Relaxed structures from a DFT study of AlN (P63mc); wurtzite structure, in tension along [10-11]

They can include metastable forms, forms that only their symmetry keeps from distorting, and reference structures, such as a clean host or a free molecule. Many lattices were held, and may come from another functional.

The crystal (AlN), relaxed in r2SCAN with its tensile strain held at 1% and its other strains free:
{"group": "Cm", "cell": {"a": 5.399, "b": 3.098, "c": 4.992, "beta": 90.72}, "sites": [["Al", "2a", 0.1669, 0.5, 0.4979], ["Al", "2a", 0.3339, 0, 0.9979], ["N", "2a", 0.1657, 0.5, 0.8791], ["N", "2a", 0.3335, 0, 0.3791]]}

The crystal (AlN), relaxed in r2SCAN with its tensile strain held at 2.5% and its other strains free:
{"group": "Cm", "cell": {"a": 5.429, "b": 3.089, "c": 5.021, "beta": 91.8}, "sites": [["Al", "2a", 0.1672, 0.5, 0.4983], ["Al", "2a", 0.3347, 0, 0.9984], ["N", "2a", 0.1646, 0.5, 0.8786], ["N", "2a", 0.3335, 0, 0.3787]]}

The crystal (AlN), relaxed in r2SCAN with its tensile strain held at 5% and its other strains free:
{"group": "Cm", "cell": {"a": 5.476, "b": 3.077, "c": 5.071, "beta": 93.59}, "sites": [["Al", "2a", 0.1679, 0.5, 0.4991], ["Al", "2a", 0.3357, 0, 0.9991], ["N", "2a", 0.163, 0.5, 0.8778], ["N", "2a", 0.3334, 0, 0.378]]}

The crystal (AlN), relaxed in r2SCAN with its tensile strain held at 7.5% and its other strains free:
{"group": "Cm", "cell": {"a": 5.52, "b": 3.067, "c": 5.126, "beta": 95.36}, "sites": [["Al", "2a", 0.1684, 0.5, 0.4998], ["Al", "2a", 0.3367, 0, 0.0001], ["N", "2a", 0.1621, 0.5, 0.8767], ["N", "2a", 0.3327, 0, 0.3773]]}

The crystal (AlN), relaxed in r2SCAN with its tensile strain held at 10% and its other strains free:
{"group": "Cm", "cell": {"a": 5.558, "b": 3.06, "c": 5.186, "beta": 97.14}, "sites": [["Al", "2a", 0.1691, 0.5, 0.5007], ["Al", "2a", 0.3374, 0, 0.0011], ["N", "2a", 0.162, 0.5, 0.8756], ["N", "2a", 0.3315, 0, 0.3766]]}

The crystal (AlN), relaxed in r2SCAN with its tensile strain held at 12.5% and its other strains free:
{"group": "Cm", "cell": {"a": 5.592, "b": 3.054, "c": 5.253, "beta": 98.88}, "sites": [["Al", "2a", 0.1698, 0.5, 0.5014], ["Al", "2a", 0.3378, 0, 0.0025], ["N", "2a", 0.1623, 0.5, 0.8742], ["N", "2a", 0.3301, 0, 0.376]]}

The crystal (AlN), relaxed in r2SCAN with its tensile strain held at 15% and its other strains free:
{"group": "Cm", "cell": {"a": 5.621, "b": 3.053, "c": 5.318, "beta": 100.71}, "sites": [["Al", "2a", 0.1702, 0.5, 0.5025], ["Al", "2a", 0.3383, 0, 0.0033], ["N", "2a", 0.1639, 0.5, 0.873], ["N", "2a", 0.3276, 0, 0.3752]]}

The crystal (AlN), relaxed in r2SCAN with its tensile strain held at 17.5% and its other strains free:
{"group": "Cm", "cell": {"a": 5.651, "b": 3.053, "c": 5.383, "beta": 102.53}, "sites": [["Al", "2a", 0.171, 0.5, 0.5034], ["Al", "2a", 0.3379, 0, 0.0048], ["N", "2a", 0.1662, 0.5, 0.8714], ["N", "2a", 0.325, 0, 0.3745]]}

The crystal (AlN), relaxed in r2SCAN with its tensile strain held at 20% and its other strains free:
{"group": "Cm", "cell": {"a": 5.69, "b": 3.054, "c": 5.446, "beta": 104.25}, "sites": [["Al", "2a", 0.1725, 0.5, 0.5046], ["Al", "2a", 0.3346, 0, 0.008], ["N", "2a", 0.1705, 0.5, 0.868], ["N", "2a", 0.3224, 0, 0.3733]]}

The crystal (AlN), relaxed in r2SCAN with its tensile strain held at 21.88% and its other strains free:
{"group": "Cm", "cell": {"a": 5.738, "b": 3.058, "c": 5.477, "beta": 105.52}, "sites": [["Al", "2a", 0.1749, 0.5, 0.5058], ["Al", "2a", 0.3274, 0, 0.0118], ["N", "2a", 0.1767, 0.5, 0.8639], ["N", "2a", 0.321, 0, 0.3725]]}

The crystal (AlN), relaxed in r2SCAN with its tensile strain held at 20.64% and its other strains free:
{"group": "Cm", "cell": {"a": 5.704, "b": 3.054, "c": 5.458, "beta": 104.7}, "sites": [["Al", "2a", 0.1731, 0.5, 0.5051], ["Al", "2a", 0.3329, 0, 0.0091], ["N", "2a", 0.1722, 0.5, 0.8668], ["N", "2a", 0.3218, 0, 0.373]]}

The crystal (AlN), relaxed in r2SCAN with its tensile strain held at 21.25% and its other strains free:
{"group": "Cm", "cell": {"a": 5.723, "b": 3.057, "c": 5.467, "beta": 105.06}, "sites": [["Al", "2a", 0.174, 0.5, 0.5052], ["Al", "2a", 0.3296, 0, 0.0104], ["N", "2a", 0.1747, 0.5, 0.8653], ["N", "2a", 0.3218, 0, 0.373]]}

The crystal (AlN), relaxed in PBEsol with its tensile strain held at 1% and its other strains free:
{"group": "Cm", "cell": {"a": 5.415, "b": 3.107, "c": 5.001, "beta": 90.73}, "sites": [["Al", "2a", 0.1669, 0.5, 0.4978], ["Al", "2a", 0.3339, 0, 0.9978], ["N", "2a", 0.1657, 0.5, 0.8792], ["N", "2a", 0.3335, 0, 0.3792]]}

The crystal (AlN), relaxed in PBEsol with its tensile strain held at 2.5% and its other strains free:
{"group": "Cm", "cell": {"a": 5.445, "b": 3.098, "c": 5.029, "beta": 91.82}, "sites": [["Al", "2a", 0.1672, 0.5, 0.4982], ["Al", "2a", 0.3348, 0, 0.9983], ["N", "2a", 0.1644, 0.5, 0.8787], ["N", "2a", 0.3335, 0, 0.3788]]}

The crystal (AlN), relaxed in PBEsol with its tensile strain held at 5% and its other strains free:
{"group": "Cm", "cell": {"a": 5.49, "b": 3.085, "c": 5.08, "beta": 93.63}, "sites": [["Al", "2a", 0.1679, 0.5, 0.4991], ["Al", "2a", 0.336, 0, 0.9991], ["N", "2a", 0.1628, 0.5, 0.8778], ["N", "2a", 0.3333, 0, 0.378]]}

The crystal (AlN), relaxed in PBEsol with its tensile strain held at 7.5% and its other strains free:
{"group": "Cm", "cell": {"a": 5.53, "b": 3.074, "c": 5.135, "beta": 95.44}, "sites": [["Al", "2a", 0.1687, 0.5, 0.5001], ["Al", "2a", 0.3371, 0, 0], ["N", "2a", 0.1617, 0.5, 0.8768], ["N", "2a", 0.3325, 0, 0.3771]]}

The crystal (AlN), relaxed in PBEsol with its tensile strain held at 10% and its other strains free:
{"group": "Cm", "cell": {"a": 5.565, "b": 3.066, "c": 5.198, "beta": 97.24}, "sites": [["Al", "2a", 0.1694, 0.5, 0.5011], ["Al", "2a", 0.3379, 0, 0.0012], ["N", "2a", 0.1613, 0.5, 0.8755], ["N", "2a", 0.3313, 0, 0.3763]]}

The crystal (AlN), relaxed in PBEsol with its tensile strain held at 12.5% and its other strains free:
{"group": "Cm", "cell": {"a": 5.596, "b": 3.061, "c": 5.261, "beta": 99.07}, "sites": [["Al", "2a", 0.17, 0.5, 0.5018], ["Al", "2a", 0.3389, 0, 0.0025], ["N", "2a", 0.1618, 0.5, 0.8741], ["N", "2a", 0.3293, 0, 0.3756]]}

The crystal (AlN), relaxed in PBEsol with its tensile strain held at 15% and its other strains free:
{"group": "Cm", "cell": {"a": 5.621, "b": 3.058, "c": 5.326, "beta": 100.96}, "sites": [["Al", "2a", 0.1707, 0.5, 0.5027], ["Al", "2a", 0.3396, 0, 0.0038], ["N", "2a", 0.1631, 0.5, 0.8727], ["N", "2a", 0.3266, 0, 0.3748]]}

The crystal (AlN), relaxed in PBEsol with its tensile strain held at 17.5% and its other strains free:
{"group": "Cm", "cell": {"a": 5.639, "b": 3.057, "c": 5.399, "beta": 102.83}, "sites": [["Al", "2a", 0.1713, 0.5, 0.504], ["Al", "2a", 0.3402, 0, 0.0054], ["N", "2a", 0.1652, 0.5, 0.8709], ["N", "2a", 0.3233, 0, 0.3738]]}

The crystal (AlN), relaxed in PBEsol with its tensile strain held at 22.5% and its other strains free:
{"group": "Cm", "cell": {"a": 5.658, "b": 3.057, "c": 5.546, "beta": 106.84}, "sites": [["Al", "2a", 0.1721, 0.5, 0.5071], ["Al", "2a", 0.3415, 0, 0.0098], ["N", "2a", 0.1732, 0.5, 0.8661], ["N", "2a", 0.3132, 0, 0.371]]}

The crystal (AlN), relaxed in PBEsol with its tensile strain held at 23.13% and its other strains free:
{"group": "Cm", "cell": {"a": 5.659, "b": 3.055, "c": 5.563, "beta": 107.37}, "sites": [["Al", "2a", 0.1721, 0.5, 0.5079], ["Al", "2a", 0.3417, 0, 0.0109], ["N", "2a", 0.175, 0.5, 0.865], ["N", "2a", 0.3113, 0, 0.3702]]}

The crystal (AlN), relaxed in PBEsol with its tensile strain held at 21.88% and its other strains free:
{"group": "Cm", "cell": {"a": 5.682, "b": 3.058, "c": 5.513, "beta": 106.19}, "sites": [["Al", "2a", 0.1738, 0.5, 0.5069], ["Al", "2a", 0.3364, 0, 0.0108], ["N", "2a", 0.1735, 0.5, 0.8652], ["N", "2a", 0.3164, 0, 0.3711]]}

The crystal (AlN), relaxed in PBEsol with its tensile strain held at 20% and its other strains free:
{"group": "Cm", "cell": {"a": 5.656, "b": 3.056, "c": 5.47, "beta": 104.76}, "sites": [["Al", "2a", 0.1722, 0.5, 0.5056], ["Al", "2a", 0.3397, 0, 0.0079], ["N", "2a", 0.169, 0.5, 0.8682], ["N", "2a", 0.3192, 0, 0.3722]]}

The crystal (AlN), relaxed in PBEsol with its tensile strain held at 21.25% and its other strains free:
{"group": "Cm", "cell": {"a": 5.662, "b": 3.056, "c": 5.502, "beta": 105.81}, "sites": [["Al", "2a", 0.1726, 0.5, 0.5066], ["Al", "2a", 0.3398, 0, 0.0096], ["N", "2a", 0.1715, 0.5, 0.8666], ["N", "2a", 0.3162, 0, 0.3712]]}

The crystal (AlN), relaxed in RPBE with its tensile strain held at 1% and its other strains free:
{"group": "Cm", "cell": {"a": 5.47, "b": 3.139, "c": 5.062, "beta": 90.73}, "sites": [["Al", "2a", 0.1669, 0.5, 0.498], ["Al", "2a", 0.3339, 0, 0.998], ["N", "2a", 0.1657, 0.5, 0.879], ["N", "2a", 0.3335, 0, 0.379]]}

The crystal (AlN), relaxed in RPBE with its tensile strain held at 2.5% and its other strains free:
{"group": "Cm", "cell": {"a": 5.501, "b": 3.13, "c": 5.09, "beta": 91.8}, "sites": [["Al", "2a", 0.1672, 0.5, 0.4984], ["Al", "2a", 0.3346, 0, 0.9984], ["N", "2a", 0.1646, 0.5, 0.8785], ["N", "2a", 0.3336, 0, 0.3787]]}

The crystal (AlN), relaxed in RPBE with its tensile strain held at 5% and its other strains free:
{"group": "Cm", "cell": {"a": 5.549, "b": 3.118, "c": 5.141, "beta": 93.58}, "sites": [["Al", "2a", 0.1679, 0.5, 0.4991], ["Al", "2a", 0.3356, 0, 0.9992], ["N", "2a", 0.1631, 0.5, 0.8777], ["N", "2a", 0.3334, 0, 0.378]]}

The crystal (AlN), relaxed in RPBE with its tensile strain held at 7.5% and its other strains free:
{"group": "Cm", "cell": {"a": 5.592, "b": 3.108, "c": 5.198, "beta": 95.35}, "sites": [["Al", "2a", 0.1685, 0.5, 0.5], ["Al", "2a", 0.3364, 0, 0], ["N", "2a", 0.1623, 0.5, 0.8768], ["N", "2a", 0.3328, 0, 0.3772]]}

The crystal (AlN), relaxed in RPBE with its tensile strain held at 10% and its other strains free:
{"group": "Cm", "cell": {"a": 5.631, "b": 3.101, "c": 5.26, "beta": 97.11}, "sites": [["Al", "2a", 0.1692, 0.5, 0.5008], ["Al", "2a", 0.3369, 0, 0.001], ["N", "2a", 0.1622, 0.5, 0.8756], ["N", "2a", 0.3317, 0, 0.3766]]}

The crystal (AlN), relaxed in RPBE with its tensile strain held at 12.5% and its other strains free:
{"group": "Cm", "cell": {"a": 5.668, "b": 3.096, "c": 5.325, "beta": 98.87}, "sites": [["Al", "2a", 0.1699, 0.5, 0.5013], ["Al", "2a", 0.3373, 0, 0.0023], ["N", "2a", 0.1627, 0.5, 0.8743], ["N", "2a", 0.3302, 0, 0.3761]]}

The crystal (AlN), relaxed in RPBE with its tensile strain held at 15% and its other strains free:
{"group": "Cm", "cell": {"a": 5.699, "b": 3.093, "c": 5.396, "beta": 100.61}, "sites": [["Al", "2a", 0.1706, 0.5, 0.5022], ["Al", "2a", 0.337, 0, 0.0036], ["N", "2a", 0.1641, 0.5, 0.8728], ["N", "2a", 0.3283, 0, 0.3754]]}

The crystal (AlN), relaxed in RPBE with its tensile strain held at 17.5% and its other strains free:
{"group": "Cm", "cell": {"a": 5.731, "b": 3.093, "c": 5.462, "beta": 102.4}, "sites": [["Al", "2a", 0.1713, 0.5, 0.5031], ["Al", "2a", 0.3362, 0, 0.0052], ["N", "2a", 0.1668, 0.5, 0.8709], ["N", "2a", 0.3256, 0, 0.3748]]}

The crystal (AlN), relaxed in RPBE with its tensile strain held at 20.62% and its other strains free:
{"group": "Cm", "cell": {"a": 5.808, "b": 3.1, "c": 5.514, "beta": 104.55}, "sites": [["Al", "2a", 0.1743, 0.5, 0.5045], ["Al", "2a", 0.3275, 0, 0.0104], ["N", "2a", 0.1753, 0.5, 0.8653], ["N", "2a", 0.323, 0, 0.3738]]}

The crystal (AlN), relaxed in RPBE with its tensile strain held at 19% and its other strains free:
{"group": "Cm", "cell": {"a": 5.765, "b": 3.096, "c": 5.488, "beta": 103.47}, "sites": [["Al", "2a", 0.1725, 0.5, 0.5037], ["Al", "2a", 0.3329, 0, 0.0074], ["N", "2a", 0.1704, 0.5, 0.8685], ["N", "2a", 0.3242, 0, 0.3743]]}

The crystal (AlN), relaxed in RPBE with its tensile strain held at 20% and its other strains free:
{"group": "Cm", "cell": {"a": 5.789, "b": 3.097, "c": 5.509, "beta": 104.1}, "sites": [["Al", "2a", 0.1733, 0.5, 0.5042], ["Al", "2a", 0.33, 0, 0.009], ["N", "2a", 0.1731, 0.5, 0.8667], ["N", "2a", 0.3236, 0, 0.3741]]}

The crystal (AlN), relaxed in RPBE with its tensile strain held at 19.66% and its other strains free:
{"group": "Cm", "cell": {"a": 5.78, "b": 3.096, "c": 5.503, "beta": 103.87}, "sites": [["Al", "2a", 0.173, 0.5, 0.5041], ["Al", "2a", 0.3311, 0, 0.0084], ["N", "2a", 0.172, 0.5, 0.8674], ["N", "2a", 0.3239, 0, 0.3741]]}
